Relaxed structures from a DFT study of Ag on Pd's site at the 1/2⟨110⟩ edge dislocation in Pd (Fm-3m)

They can include metastable forms and reference structures, such as a clean host or a free molecule. Learned potentials proposed many of the starting structures, and made any amorphous part.

The defect in the dipole's cell (AgPd743), relaxed in PBEsol with the first 504 atoms held:
744
Lattice="42.7653 0 0 0.0709 26.8455 2.3746 0 0 9.4982" pbc="T T T"
Pd 19.952 1.072 0.744
Pd 17.099 1.223 0.717
Pd 42.672 1.163 0.729
Pd 2.759 1.301 0.702
Pd 5.615 1.403 0.681
Pd 8.49 1.445 0.675
Pd 11.375 1.429 0.677
Pd 14.242 1.353 0.69
Pd 28.56 7.422 0.691
Pd 31.296 7.415 0.692
Pd 34.032 7.45 0.688
Pd 25.825 7.469 0.686
Pd 36.768 7.527 0.678
Pd 23.094 7.56 0.677
Pd 17.703 7.836 0.699
Pd 2.09 7.926 0.721
Pd 22.799 0.926 0.769
Pd 15.075 7.994 0.783
Pd 4.701 8.055 0.832
Pd 12.482 8.064 0.921
Pd 9.889 8.043 1.013
Pd 7.291 8.064 0.969
Pd 1.243 3.424 1.444
Pd 15.761 3.484 1.424
Pd 4.111 3.552 1.403
Pd 7.01 3.616 1.367
Pd 9.948 3.619 1.358
Pd 12.875 3.589 1.381
Pd 24.288 3.066 1.517
Pd 21.464 3.19 1.493
Pd 18.623 3.336 1.463
Pd 41.16 3.28 1.475
Pd 27.237 9.691 1.487
Pd 29.941 9.666 1.484
Pd 32.646 9.678 1.485
Pd 35.349 9.732 1.488
Pd 24.538 9.759 1.493
Pd 38.043 9.832 1.492
Pd 21.853 9.876 1.502
Pd 19.187 10.027 1.525
Pd 40.721 9.968 1.505
Pd 0.616 10.122 1.538
Pd 16.535 10.191 1.566
Pd 3.267 10.27 1.586
Pd 5.924 10.349 1.65
Pd 13.882 10.313 1.624
Pd 22.004 16.691 1.582
Pd 0.483 16.94 1.633
Pd 19.348 16.853 1.617
Pd 16.674 16.993 1.633
Pd 3.171 17.056 1.639
Pd 5.872 17.128 1.643
Pd 11.281 17.143 1.644
Pd 13.982 17.092 1.639
Pd 8.577 17.154 1.645
Pd 11.226 10.348 1.686
Pd 8.577 10.352 1.699
Pd 8.475 5.786 1.98
Pd 11.438 5.781 2
Pd 14.426 5.729 2.107
Pd 5.493 5.775 2.059
Pd 39.642 5.413 2.242
Pd 20.17 5.457 2.229
Pd 42.453 5.544 2.21
Pd 17.334 5.599 2.187
Pd 2.546 5.68 2.16
Pd 25.754 5.236 2.28
Pd 28.529 5.183 2.29
Pd 31.3 5.176 2.292
Pd 34.073 5.216 2.284
Pd 22.97 5.331 2.259
Pd 36.852 5.298 2.267
Pd 25.925 11.978 2.299
Pd 23.247 12.076 2.317
Pd 20.579 12.222 2.337
Pd 41.996 12.32 2.348
Pd 4.317 26.004 2.342
Pd 12.827 26.043 2.337
Pd 7.152 26.075 2.332
Pd 9.99 26.089 2.332
Pd 17.918 12.384 2.362
Pd 1.894 12.47 2.375
Pd 15.253 12.525 2.39
Pd 4.564 12.58 2.404
Pd 7.238 12.622 2.434
Pd 9.909 12.623 2.443
Pd 12.581 12.602 2.422
Pd 20.831 19.043 2.447
Pd 4.473 19.346 2.444
Pd 15.414 19.299 2.449
Pd 7.209 19.397 2.438
Pd 9.945 19.406 2.438
Pd 12.681 19.374 2.441
Pd 21.361 25.654 2.402
Pd 18.509 25.806 2.376
Pd 1.48 25.888 2.362
Pd 15.665 25.943 2.352
Pd 18.136 19.185 2.457
Pd 1.74 19.254 2.455
Pd 9.933 1.444 3.05
Pd 21.734 7.62 3.048
Pd 38.132 7.58 3.047
Pd 40.849 7.706 3.042
Pd 21.376 0.997 3.132
Pd 18.526 1.148 3.105
Pd 1.333 1.235 3.09
Pd 15.671 1.293 3.078
Pd 4.186 1.359 3.065
Pd 7.05 1.432 3.051
Pd 12.811 1.399 3.056
Pd 27.192 7.44 3.064
Pd 29.928 7.414 3.066
Pd 32.664 7.428 3.065
Pd 24.458 7.51 3.056
Pd 35.4 7.484 3.058
Pd 0.767 7.849 3.065
Pd 19.036 7.759 3.056
Pd 16.382 7.917 3.107
Pd 3.401 8 3.143
Pd 21.947 14.417 3.14
Pd 13.777 8.047 3.224
Pd 19.286 14.579 3.166
Pd 0.533 14.671 3.181
Pd 16.62 14.729 3.186
Pd 3.207 14.797 3.197
Pd 13.942 14.833 3.203
Pd 5.89 14.87 3.212
Pd 8.575 14.893 3.223
Pd 11.259 14.882 3.219
Pd 3.027 21.535 3.233
Pd 16.91 21.475 3.249
Pd 5.805 21.612 3.218
Pd 8.577 21.646 3.212
Pd 11.348 21.633 3.215
Pd 14.124 21.575 3.226
Pd 5.997 8.076 3.279
Pd 19.713 21.346 3.279
Pd 8.589 8.047 3.383
Pd 11.187 8.053 3.356
Pd 8.476 3.621 3.733
Pd 11.417 3.611 3.74
Pd 17.194 3.412 3.819
Pd 42.581 3.352 3.835
Pd 2.674 3.493 3.799
Pd 14.322 3.546 3.776
Pd 5.555 3.595 3.758
Pd 25.695 3.018 3.901
Pd 22.878 3.124 3.88
Pd 39.743 3.211 3.863
Pd 20.046 3.261 3.853
Pd 25.887 9.719 3.865
Pd 28.589 9.673 3.86
Pd 31.293 9.667 3.858
Pd 33.998 9.699 3.861
Pd 23.193 9.812 3.871
Pd 36.698 9.776 3.864
Pd 20.518 9.949 3.886
Pd 39.384 9.897 3.871
Pd 42.053 10.044 3.894
Pd 17.86 10.109 3.918
Pd 1.941 10.2 3.935
Pd 4.595 10.321 3.991
Pd 12.553 10.34 4.032
Pd 15.209 10.262 3.968
Pd 20.678 16.774 3.976
Pd 18.014 16.927 4.001
Pd 1.825 17.003 4.012
Pd 15.33 17.049 4.011
Pd 4.52 17.098 4.015
Pd 7.224 17.146 4.019
Pd 12.632 17.124 4.016
Pd 9.929 17.153 4.02
Pd 21.264 23.466 4.046
Pd 18.42 23.614 4.015
Pd 1.553 23.69 3.998
Pd 15.594 23.741 3.99
Pd 4.367 23.796 3.978
Pd 12.782 23.831 3.973
Pd 7.174 23.86 3.968
Pd 9.977 23.872 3.967
Pd 9.901 10.349 4.076
Pd 7.252 10.355 4.055
Pd 6.989 5.788 4.382
Pd 9.954 5.783 4.352
Pd 12.933 5.767 4.423
Pd 4.006 5.738 4.491
Pd 15.892 5.67 4.529
Pd 24.363 5.279 4.645
Pd 21.572 5.391 4.62
Pd 38.245 5.352 4.63
Pd 18.758 5.527 4.585
Pd 41.043 5.477 4.601
Pd 1.108 5.613 4.563
Pd 27.142 5.204 4.661
Pd 29.914 5.174 4.666
Pd 32.686 5.19 4.664
Pd 35.461 5.252 4.652
Pd 24.585 12.019 4.683
Pd 21.912 12.145 4.7
Pd 40.665 12.242 4.71
Pd 19.249 12.303 4.723
Pd 0.562 12.397 4.736
Pd 42.824 25.82 4.747
Pd 17.086 25.878 4.738
Pd 2.899 25.951 4.726
Pd 5.735 26.046 4.71
Pd 14.246 25.999 4.718
Pd 8.571 26.089 4.706
Pd 11.409 26.073 4.708
Pd 3.228 12.533 4.763
Pd 16.587 12.46 4.75
Pd 5.901 12.609 4.794
Pd 8.574 12.625 4.817
Pd 11.244 12.617 4.81
Pd 13.917 12.572 4.78
Pd 19.489 19.117 4.83
Pd 16.778 19.246 4.829
Pd 3.105 19.305 4.824
Pd 14.048 19.342 4.819
Pd 5.841 19.377 4.815
Pd 8.577 19.406 4.812
Pd 11.313 19.395 4.813
Pd 22.787 25.58 4.791
Pd 19.934 25.73 4.764
Pd 5.615 1.403 5.43
Pd 8.49 1.445 5.424
Pd 11.375 1.429 5.426
Pd 14.242 1.353 5.44
Pd 28.56 7.422 5.44
Pd 31.296 7.415 5.441
Pd 34.032 7.45 5.437
Pd 25.825 7.469 5.435
Pd 36.768 7.527 5.427
Pd 23.094 7.56 5.426
Pd 39.493 7.641 5.417
Pd 20.381 7.686 5.423
Pd 17.703 7.836 5.448
Pd 42.196 7.776 5.423
Pd 22.799 0.926 5.518
Pd 19.952 1.072 5.493
Pd 17.099 1.223 5.466
Pd 42.672 1.163 5.478
Pd 2.759 1.301 5.452
Pd 2.09 7.926 5.47
Pd 15.075 7.994 5.532
Pd 23.279 14.343 5.501
Pd 20.617 14.498 5.528
Pd 41.965 14.597 5.545
Pd 4.701 8.055 5.581
Pd 1.869 14.739 5.564
Pd 17.954 14.658 5.551
Pd 4.548 14.841 5.579
Pd 15.282 14.788 5.569
Pd 7.233 14.886 5.593
Pd 9.917 14.891 5.597
Pd 12.601 14.864 5.586
Pd 18.308 21.413 5.638
Pd 1.634 21.482 5.619
Pd 15.515 21.529 5.611
Pd 4.417 21.579 5.599
Pd 7.191 21.635 5.588
Pd 9.963 21.645 5.587
Pd 12.735 21.609 5.594
Pd 7.291 8.064 5.718
Pd 12.482 8.064 5.67
Pd 21.126 21.276 5.673
Pd 9.889 8.043 5.763
Pd 7.01 3.616 6.116
Pd 9.948 3.619 6.107
Pd 12.875 3.589 6.13
Pd 21.464 3.19 6.242
Pd 18.623 3.336 6.212
Pd 41.16 3.28 6.225
Pd 1.243 3.424 6.193
Pd 15.761 3.484 6.173
Pd 4.111 3.552 6.153
Pd 27.237 9.691 6.236
Pd 29.941 9.666 6.233
Pd 32.646 9.678 6.234
Pd 35.349 9.732 6.237
Pd 24.538 9.759 6.242
Pd 38.043 9.832 6.241
Pd 24.288 3.066 6.266
Pd 21.853 9.876 6.251
Pd 19.187 10.027 6.274
Pd 40.721 9.968 6.254
Pd 0.616 10.122 6.287
Pd 16.535 10.191 6.316
Pd 3.267 10.27 6.336
Pd 22.004 16.691 6.331
Pd 5.771 23.834 6.346
Pd 8.575 23.873 6.341
Pd 11.379 23.858 6.343
Pd 5.924 10.349 6.399
Pd 11.226 10.348 6.435
Pd 13.882 10.313 6.373
Pd 8.577 10.352 6.448
Pd 0.483 16.94 6.382
Pd 19.348 16.853 6.366
Pd 16.674 16.993 6.382
Pd 3.171 17.056 6.388
Pd 5.872 17.128 6.392
Pd 11.281 17.143 6.393
Pd 13.982 17.092 6.388
Pd 8.577 17.154 6.395
Pd 19.839 23.541 6.404
Pd 2.961 23.748 6.362
Pd 17.005 23.681 6.376
Pd 14.187 23.792 6.355
Pd 8.475 5.786 6.729
Pd 11.438 5.781 6.749
Pd 5.493 5.775 6.808
Pd 17.334 5.599 6.937
Pd 2.546 5.68 6.909
Pd 14.426 5.729 6.856
Pd 25.754 5.236 7.029
Pd 28.529 5.183 7.039
Pd 31.3 5.176 7.041
Pd 34.073 5.216 7.034
Pd 22.97 5.331 7.008
Pd 36.852 5.298 7.016
Pd 39.642 5.413 6.991
Pd 20.17 5.457 6.978
Pd 42.453 5.544 6.959
Pd 25.925 11.978 7.048
Pd 23.247 12.076 7.066
Pd 20.579 12.222 7.086
Pd 41.996 12.32 7.097
Pd 17.918 12.384 7.111
Pd 1.894 12.47 7.124
Pd 15.253 12.525 7.139
Pd 18.509 25.806 7.125
Pd 1.48 25.888 7.111
Pd 15.665 25.943 7.102
Pd 4.317 26.004 7.091
Pd 12.827 26.043 7.086
Pd 7.152 26.075 7.082
Pd 9.99 26.089 7.081
Pd 4.564 12.58 7.153
Pd 7.238 12.622 7.183
Pd 9.909 12.623 7.192
Pd 12.581 12.602 7.171
Pd 20.831 19.043 7.196
Pd 18.136 19.185 7.206
Pd 1.74 19.254 7.204
Pd 4.473 19.346 7.193
Pd 15.414 19.299 7.198
Pd 7.209 19.397 7.187
Pd 9.945 19.406 7.187
Pd 12.681 19.374 7.19
Pd 21.361 25.654 7.152
Pd 1.333 1.235 7.839
Pd 15.671 1.293 7.827
Pd 4.186 1.359 7.814
Pd 7.05 1.432 7.799
Pd 9.933 1.444 7.799
Pd 12.811 1.399 7.805
Pd 27.192 7.44 7.813
Pd 29.928 7.414 7.815
Pd 32.664 7.428 7.814
Pd 24.458 7.51 7.805
Pd 35.4 7.484 7.807
Pd 21.734 7.62 7.797
Pd 38.132 7.58 7.796
Pd 40.849 7.706 7.791
Pd 0.767 7.849 7.814
Pd 19.036 7.759 7.804
Pd 21.376 0.997 7.88
Pd 18.526 1.148 7.854
Pd 16.382 7.917 7.856
Pd 3.401 8 7.892
Pd 21.947 14.417 7.889
Pd 19.286 14.579 7.915
Pd 0.533 14.671 7.93
Pd 16.62 14.729 7.935
Pd 3.207 14.797 7.946
Pd 13.777 8.047 7.973
Pd 5.997 8.076 8.028
Pd 13.942 14.833 7.953
Pd 5.89 14.87 7.961
Pd 8.575 14.893 7.972
Pd 11.259 14.883 7.968
Pd 19.713 21.346 8.029
Pd 3.027 21.535 7.982
Pd 16.91 21.475 7.998
Pd 5.805 21.612 7.967
Pd 8.577 21.646 7.961
Pd 11.348 21.633 7.964
Pd 14.124 21.575 7.975
Pd 8.589 8.047 8.132
Pd 11.187 8.053 8.105
Pd 2.674 3.493 8.548
Pd 14.322 3.546 8.525
Pd 5.555 3.595 8.507
Pd 8.476 3.621 8.482
Pd 11.417 3.611 8.489
Pd 22.878 3.124 8.629
Pd 39.743 3.211 8.612
Pd 20.046 3.261 8.602
Pd 17.194 3.412 8.568
Pd 42.581 3.352 8.584
Pd 25.887 9.719 8.614
Pd 28.589 9.673 8.609
Pd 31.293 9.667 8.607
Pd 33.998 9.699 8.61
Pd 23.193 9.812 8.62
Pd 36.698 9.776 8.613
Pd 20.518 9.949 8.635
Pd 39.384 9.897 8.62
Pd 42.053 10.044 8.642
Pd 25.695 3.018 8.65
Pd 17.86 10.109 8.667
Pd 1.941 10.2 8.684
Pd 4.595 10.321 8.74
Pd 15.209 10.262 8.717
Pd 20.678 16.774 8.725
Pd 18.014 16.927 8.75
Pd 1.553 23.69 8.748
Pd 15.594 23.741 8.739
Pd 4.367 23.796 8.727
Pd 12.782 23.831 8.722
Pd 7.174 23.86 8.717
Pd 9.977 23.872 8.716
Pd 9.901 10.349 8.825
Pd 12.553 10.34 8.781
Pd 7.252 10.355 8.804
Pd 1.825 17.003 8.761
Pd 15.33 17.049 8.76
Pd 4.52 17.098 8.764
Pd 7.224 17.146 8.768
Pd 12.632 17.124 8.765
Pd 9.929 17.153 8.769
Pd 21.264 23.466 8.795
Pd 18.42 23.614 8.764
Pd 6.989 5.788 9.131
Pd 9.954 5.783 9.101
Pd 4.006 5.738 9.24
Pd 12.933 5.767 9.172
Pd 18.758 5.527 9.334
Pd 1.108 5.613 9.312
Pd 15.892 5.67 9.278
Pd 27.142 5.204 9.41
Pd 29.914 5.174 9.415
Pd 32.686 5.19 9.413
Pd 24.363 5.279 9.394
Pd 35.461 5.252 9.401
Pd 21.572 5.391 9.368
Pd 38.245 5.352 9.379
Pd 41.043 5.477 9.35
Pd 24.585 12.02 9.431
Pd 21.912 12.145 9.449
Pd 40.665 12.242 9.459
Pd 19.249 12.303 9.472
Pd 0.562 12.397 9.485
Pd 3.228 12.533 9.512
Pd 16.587 12.46 9.499
Pd 5.901 12.609 9.543
Pd 13.917 12.572 9.529
Pd 22.787 25.58 9.54
Pd 19.934 25.73 9.513
Pd 42.824 25.82 9.496
Pd 17.086 25.878 9.487
Pd 2.899 25.951 9.474
Pd 5.735 26.046 9.459
Pd 14.246 25.999 9.467
Pd 8.571 26.089 9.455
Pd 11.409 26.073 9.457
Pd 8.574 12.625 9.566
Pd 11.244 12.617 9.559
Pd 19.489 19.117 9.579
Pd 16.778 19.246 9.578
Pd 3.105 19.305 9.573
Pd 14.048 19.342 9.568
Pd 5.841 19.377 9.564
Pd 8.577 19.406 9.561
Pd 11.313 19.395 9.562
Pd 39.493 7.641 10.166
Pd 20.381 7.686 10.172
Pd 42.196 7.776 10.172
Pd 23.279 14.343 10.25
Pd 20.617 14.498 10.277
Pd 41.965 14.597 10.294
Pd 1.869 14.739 10.313
Pd 17.954 14.658 10.3
Pd 4.548 14.841 10.328
Pd 15.282 14.788 10.318
Pd 7.233 14.886 10.342
Pd 9.917 14.891 10.346
Pd 12.601 14.864 10.335
Pd 4.417 21.579 10.348
Pd 7.191 21.635 10.337
Pd 9.963 21.645 10.336
Pd 12.735 21.609 10.343
Pd 21.126 21.276 10.422
Pd 18.308 21.413 10.386
Pd 1.634 21.482 10.368
Pd 15.515 21.529 10.36
Pd 2.961 23.748 11.111
Pd 17.005 23.681 11.125
Pd 5.771 23.834 11.095
Pd 14.187 23.792 11.104
Pd 8.575 23.873 11.09
Pd 11.379 23.858 11.092
Pd 19.839 23.541 11.153
Pd 28.473 0.746 0.796
Pd 31.314 0.733 0.794
Pd 25.637 0.81 0.788
Pd 34.149 0.784 0.788
Pd 36.988 0.888 0.774
Pd 39.828 1.019 0.753
Pd 29.904 2.947 1.536
Pd 27.099 2.982 1.532
Pd 32.707 2.966 1.534
Pd 35.514 3.036 1.521
Pd 38.331 3.146 1.501
Pd 24.654 16.541 1.531
Pd 27.311 16.472 1.466
Pd 32.611 16.455 1.457
Pd 35.271 16.499 1.521
Pd 37.922 16.637 1.575
Pd 40.577 16.794 1.614
Pd 28.67 18.763 2.14
Pd 31.268 18.763 2.126
Pd 28.609 11.933 2.284
Pd 31.292 11.926 2.282
Pd 33.978 11.954 2.294
Pd 36.661 12.035 2.308
Pd 39.333 12.166 2.325
Pd 33.865 18.717 2.254
Pd 26.08 18.761 2.267
Pd 36.458 18.835 2.375
Pd 23.479 18.882 2.39
Pd 39.099 18.987 2.443
Pd 27.074 25.413 2.449
Pd 32.84 25.39 2.447
Pd 24.215 25.512 2.43
Pd 35.711 25.484 2.434
Pd 38.557 25.604 2.409
Pd 41.403 25.747 2.384
Pd 41.788 19.128 2.461
Pd 29.946 25.384 2.454
Pd 38.406 0.949 3.138
Pd 41.25 1.091 3.116
Pd 27.285 14.211 3.078
Pd 29.956 14.192 3.061
Pd 32.628 14.194 3.074
Pd 35.303 14.243 3.104
Pd 24.612 14.281 3.111
Pd 37.972 14.365 3.132
Pd 29.896 0.729 3.169
Pd 27.056 0.77 3.169
Pd 32.732 0.75 3.166
Pd 35.567 0.829 3.156
Pd 24.219 0.863 3.155
Pd 40.634 14.518 3.158
Pd 22.552 21.202 3.323
Pd 37.357 21.155 3.329
Pd 40.202 21.29 3.288
Pd 0.24 21.421 3.257
Pd 34.434 21.038 3.436
Pd 25.467 21.076 3.408
Pd 28.451 21.034 3.507
Pd 31.398 21.027 3.534
Pd 28.638 16.466 3.813
Pd 31.287 16.462 3.808
Pd 31.306 2.949 3.91
Pd 28.503 2.957 3.909
Pd 34.11 2.995 3.903
Pd 36.921 3.087 3.887
Pd 25.982 16.495 3.873
Pd 33.941 16.461 3.868
Pd 23.329 16.61 3.933
Pd 36.597 16.562 3.924
Pd 39.248 16.716 3.971
Pd 41.91 16.869 4
Pd 41.492 23.556 4.024
Pd 27.014 23.223 4.126
Pd 29.94 23.2 4.143
Pd 32.887 23.195 4.119
Pd 24.126 23.32 4.086
Pd 35.783 23.28 4.089
Pd 38.648 23.413 4.053
Pd 32.565 18.746 4.547
Pd 29.968 18.771 4.488
Pd 27.375 18.752 4.57
Pd 27.267 11.949 4.665
Pd 29.95 11.926 4.655
Pd 32.635 11.934 4.662
Pd 35.321 11.987 4.676
Pd 37.998 12.097 4.69
Pd 24.784 18.808 4.71
Pd 35.156 18.765 4.692
Pd 37.772 18.911 4.793
Pd 22.162 18.963 4.801
Pd 40.438 19.059 4.831
Pd 0.378 19.194 4.833
Pd 28.511 25.387 4.828
Pd 31.401 25.373 4.82
Pd 34.273 25.423 4.813
Pd 25.643 25.455 4.816
Pd 37.131 25.535 4.796
Pd 39.981 25.675 4.771
Pd 28.621 14.197 5.44
Pd 31.292 14.19 5.438
Pd 28.477 0.742 5.543
Pd 31.315 0.733 5.544
Pd 25.639 0.81 5.538
Pd 34.149 0.783 5.538
Pd 36.985 0.885 5.522
Pd 39.827 1.018 5.502
Pd 25.949 14.237 5.469
Pd 33.966 14.211 5.465
Pd 36.639 14.299 5.493
Pd 39.303 14.441 5.52
Pd 41.606 21.357 5.646
Pd 23.998 21.132 5.733
Pd 35.918 21.09 5.74
Pd 38.788 21.222 5.68
Pd 26.96 21.044 5.841
Pd 29.918 21.031 5.9
Pd 32.914 21.028 5.854
Pd 38.331 3.146 6.25
Pd 27.31 16.472 6.214
Pd 29.961 16.463 6.175
Pd 32.611 16.458 6.207
Pd 29.905 2.947 6.285
Pd 27.1 2.982 6.281
Pd 32.708 2.966 6.282
Pd 35.514 3.036 6.27
Pd 24.654 16.541 6.28
Pd 35.27 16.503 6.272
Pd 37.922 16.638 6.324
Pd 40.577 16.794 6.363
Pd 37.218 23.344 6.445
Pd 22.693 23.39 6.439
Pd 40.073 23.485 6.413
Pd 0.142 23.625 6.385
Pd 28.472 23.206 6.515
Pd 31.418 23.191 6.508
Pd 34.34 23.228 6.479
Pd 25.566 23.261 6.482
Pd 28.669 18.761 6.89
Pd 31.266 18.759 6.873
Pd 28.608 11.932 7.033
Pd 31.293 11.925 7.031
Pd 33.979 11.954 7.043
Pd 33.857 18.738 6.991
Pd 26.081 18.761 7.016
Pd 36.661 12.036 7.057
Pd 39.333 12.167 7.074
Pd 36.456 18.835 7.127
Pd 23.479 18.882 7.139
Pd 41.403 25.747 7.133
Pd 39.098 18.987 7.193
Pd 41.787 19.128 7.21
Pd 27.076 25.413 7.199
Pd 29.959 25.371 7.199
Pd 32.839 25.395 7.189
Pd 24.215 25.512 7.179
Pd 35.7 25.473 7.18
Pd 38.555 25.603 7.158
Pd 27.285 14.211 7.827
Pd 29.955 14.188 7.808
Pd 32.628 14.191 7.822
Pd 29.895 0.732 7.918
Pd 27.057 0.769 7.916
Pd 32.732 0.75 7.916
Pd 35.567 0.831 7.905
Pd 24.219 0.863 7.903
Pd 38.406 0.95 7.887
Pd 41.249 1.091 7.864
Pd 35.304 14.245 7.854
Pd 24.613 14.281 7.86
Pd 37.972 14.366 7.881
Pd 40.634 14.518 7.907
Pd 40.202 21.29 8.036
Pd 0.24 21.421 8.006
Pd 34.441 21.046 8.148
Pd 22.552 21.202 8.072
Pd 37.358 21.155 8.08
Pd 31.413 21.023 8.249
Pd 25.468 21.076 8.157
Pd 28.453 21.033 8.26
Pd 36.921 3.088 8.636
Pd 31.282 16.448 8.556
Pd 25.982 16.495 8.623
Pd 28.636 16.465 8.563
Pd 33.942 16.464 8.613
Pd 31.306 2.95 8.659
Pd 28.502 2.959 8.658
Pd 34.11 2.995 8.652
Pd 23.329 16.61 8.682
Pd 36.596 16.565 8.674
Pd 39.248 16.716 8.72
Pd 41.91 16.868 8.749
Pd 24.126 23.319 8.835
Pd 35.78 23.279 8.839
Pd 38.648 23.413 8.803
Pd 41.492 23.556 8.773
Pd 27.015 23.222 8.876
Pd 29.949 23.195 8.891
Pd 32.886 23.206 8.863
Pd 29.969 18.771 9.238
Pd 32.56 18.72 9.286
Pd 27.375 18.751 9.32
Pd 27.267 11.949 9.414
Pd 29.95 11.925 9.405
Pd 32.635 11.933 9.41
Pd 35.321 11.987 9.425
Pd 37.998 12.097 9.439
Pd 35.149 18.775 9.443
Pd 24.783 18.808 9.459
Pd 37.77 18.912 9.542
Pd 22.162 18.963 9.55
Pd 37.128 25.536 9.543
Pd 39.98 25.674 9.52
Pd 40.438 19.059 9.58
Pd 0.379 19.193 9.582
Pd 28.515 25.385 9.574
Pd 31.4 25.374 9.573
Pd 34.271 25.425 9.565
Pd 25.644 25.454 9.565
Pd 25.949 14.237 10.218
Pd 28.621 14.197 10.19
Pd 31.291 14.187 10.187
Pd 33.965 14.21 10.213
Pd 36.639 14.298 10.242
Pd 39.303 14.441 10.269
Pd 38.79 21.222 10.429
Pd 41.607 21.357 10.395
Pd 23.997 21.132 10.482
Pd 35.918 21.093 10.487
Pd 26.957 21.044 10.589
Pd 29.926 21.034 10.647
Ag 32.919 21.022 10.605
Pd 29.962 16.464 10.925
Pd 0.142 23.625 11.134
Pd 34.353 23.243 11.237
Pd 25.565 23.261 11.231
Pd 37.22 23.345 11.193
Pd 22.692 23.39 11.188
Pd 40.074 23.485 11.162
Pd 28.474 23.206 11.262
Pd 31.404 23.21 11.267
